Relaxed point defects in La5Te5S2 (C2/m)

Each is one defect in a periodic cell, named by the atoms that it adds and removes. Nearby atoms may have rearranged, and its site needn't be the most stable one. Unless it was free, the lattice is the bulk crystal's, which may come from another functional.

One Te vacancy (La25S10Te24), relaxed in r2SCAN+rVV10:
59
Lattice="-3.7066 0 12.3327 7.3454 -10.9991 -0.0055 7.3454 10.9991 -0.0055" pbc="T T T"
La 0.041 0.003 0.027
La 7.354 -6.592 0.056
La 7.354 6.599 0.056
Te 9.501 0.003 0.62
Te 9.506 -4.341 0.653
Te 2.319 -2.149 0.675
Te 2.319 2.155 0.675
Te 9.506 4.347 0.653
La 11.286 -2.19 2.362
S 5.925 -2.094 2.411
S 5.925 2.101 2.411
La 11.286 2.196 2.362
La 4.033 -4.388 2.511
S 13.262 0.003 2.531
La 4.033 4.394 2.511
S 5.922 -6.642 2.566
S 5.922 6.649 2.566
La 3.926 0.003 2.709
Te 9.681 -4.368 4.351
Te 2.253 -2.213 4.433
Te 9.743 0.003 4.359
Te 2.253 2.22 4.433
Te 9.681 4.374 4.351
La 7.383 -2.168 4.851
La -0.01 0.003 4.891
La 7.383 2.174 4.851
La 7.379 -6.551 4.981
La 7.379 6.557 4.981
Te 5.371 0.003 6.024
Te 5.388 -4.312 6.072
Te 5.388 4.318 6.072
Te 5.661 -8.813 6.472
Te 5.661 8.819 6.472
La 3.559 -6.577 7.377
La 10.895 0.003 7.425
La 3.559 6.583 7.377
La 3.478 -2.111 7.489
La 3.478 2.117 7.489
Te 8.618 -2.203 7.9
Te 8.618 2.209 7.9
Te 1.296 -4.405 7.999
Te 1.296 4.412 7.999
S 5.151 -2.22 9.731
S 5.151 2.226 9.731
S 4.977 -6.501 9.816
La -0.504 -2.311 9.816
S -2.291 0.003 9.82
La -0.504 2.317 9.816
S 4.977 6.508 9.816
La 7.013 -4.383 9.878
Te 1.956 0.003 9.876
La 7.036 0.003 9.852
La 7.013 4.39 9.878
Te 8.822 -2.189 11.62
Te 8.822 2.195 11.62
Te 1.396 -4.412 11.684
Te 1.396 4.418 11.684
La 3.584 -2.142 12.126
La 3.584 2.148 12.126

One La vacancy (La24S10Te25), relaxed in r2SCAN+rVV10:
59
Lattice="-3.7066 0 12.3327 7.3454 -10.9991 -0.0055 7.3454 10.9991 -0.0055" pbc="T T T"
La 7.362 -6.595 0.014
La 7.362 6.595 0.014
La -0.024 0 0.148
Te 9.573 -4.391 0.679
Te 2.244 -2.209 0.653
Te 9.559 0 0.667
Te 2.244 2.209 0.653
Te 9.573 4.391 0.679
La 4.056 -4.381 2.505
S 5.986 -2.19 2.549
La 11.459 -2.152 2.491
La 4.011 0 2.518
S 13.245 0 2.54
S 5.986 2.19 2.549
La 11.459 2.152 2.491
La 4.056 4.381 2.505
S 5.98 -6.597 2.567
S 5.98 6.597 2.567
Te 2.403 -2.198 4.345
Te 2.403 2.198 4.345
Te 9.702 -4.42 4.368
Te 9.71 0 4.375
Te 9.702 4.42 4.368
La 7.464 -2.213 4.942
La 7.464 2.213 4.942
La 7.486 -6.726 4.963
La 7.486 6.726 4.963
Te 5.582 -4.425 6.235
Te 5.584 0 6.24
Te 5.582 4.425 6.235
Te 5.591 -8.843 6.297
Te 5.591 8.843 6.297
La 3.525 -2.162 7.343
La 3.525 2.162 7.343
La 3.606 -6.615 7.389
La 10.977 0 7.406
La 3.606 6.615 7.389
Te 1.351 -4.412 7.999
Te 8.681 -2.196 7.974
Te 1.322 0 7.962
Te 8.681 2.196 7.974
Te 1.351 4.412 7.999
S 5.044 -6.588 9.811
La 6.948 -4.404 9.841
La -0.399 -2.165 9.783
S 5.046 -2.204 9.776
La 6.937 0 9.84
La -0.399 2.165 9.783
S 5.046 2.204 9.776
La 6.948 4.404 9.841
S 5.044 6.588 9.811
S -2.34 0 9.86
Te 8.785 -2.205 11.649
Te 8.785 2.205 11.649
Te 1.435 -4.399 11.662
Te 1.417 0 11.683
Te 1.435 4.399 11.662
La 3.642 -2.197 12.315
La 3.642 2.197 12.315

One S vacancy (La25S9Te25), relaxed in r2SCAN+rVV10:
59
Lattice="-3.7066 0 12.3327 7.3454 -10.9991 -0.0055 7.3454 10.9991 -0.0055" pbc="T T T"
La 7.344 -6.6 -0.002
La 14.638 0 0.043
La 7.344 6.6 -0.002
Te 2.205 -2.173 0.614
Te 2.205 2.173 0.614
Te 9.559 -4.393 0.659
Te 9.544 0 0.697
Te 9.559 4.393 0.659
La 4.02 -4.396 2.447
La 4.02 4.396 2.447
S 5.951 -6.606 2.544
S 5.951 -2.201 2.529
La 11.358 -2.206 2.45
La 4.018 0 2.452
S 13.301 0 2.544
S 5.951 2.201 2.529
La 11.358 2.206 2.45
S 5.951 6.606 2.544
Te 2.337 -2.2 4.326
Te 2.337 2.2 4.326
Te 9.708 -4.403 4.352
Te 9.775 0 4.433
Te 9.708 4.403 4.352
La 7.446 -2.194 4.924
La 7.446 2.194 4.924
La 7.426 -6.608 4.957
La 0.085 0 4.968
La 7.426 6.608 4.957
Te 5.499 0 6.137
Te 5.519 -4.392 6.19
Te 5.519 4.392 6.19
Te 5.565 -8.812 6.323
Te 5.565 8.812 6.323
La 3.572 -6.605 7.398
La 3.557 -2.191 7.366
La 3.557 2.191 7.366
La 3.572 6.605 7.398
La 10.931 0 7.468
Te 1.326 -4.413 7.978
Te 8.647 -2.188 7.962
Te 1.3 0 7.985
Te 8.647 2.188 7.962
Te 1.326 4.413 7.978
S 5.035 -6.577 9.798
La 6.951 -4.391 9.829
La -0.369 -2.25 9.806
S 5.021 -2.19 9.779
La 6.946 0 9.846
S 5.021 2.19 9.779
La -0.369 2.25 9.806
La 6.951 4.391 9.829
S 5.035 6.577 9.798
Te 1.419 -4.403 11.642
Te 8.763 -2.196 11.635
Te 1.398 0 11.627
Te 8.763 2.196 11.635
Te 1.419 4.403 11.642
La 3.622 -2.192 12.316
La 3.622 2.192 12.316
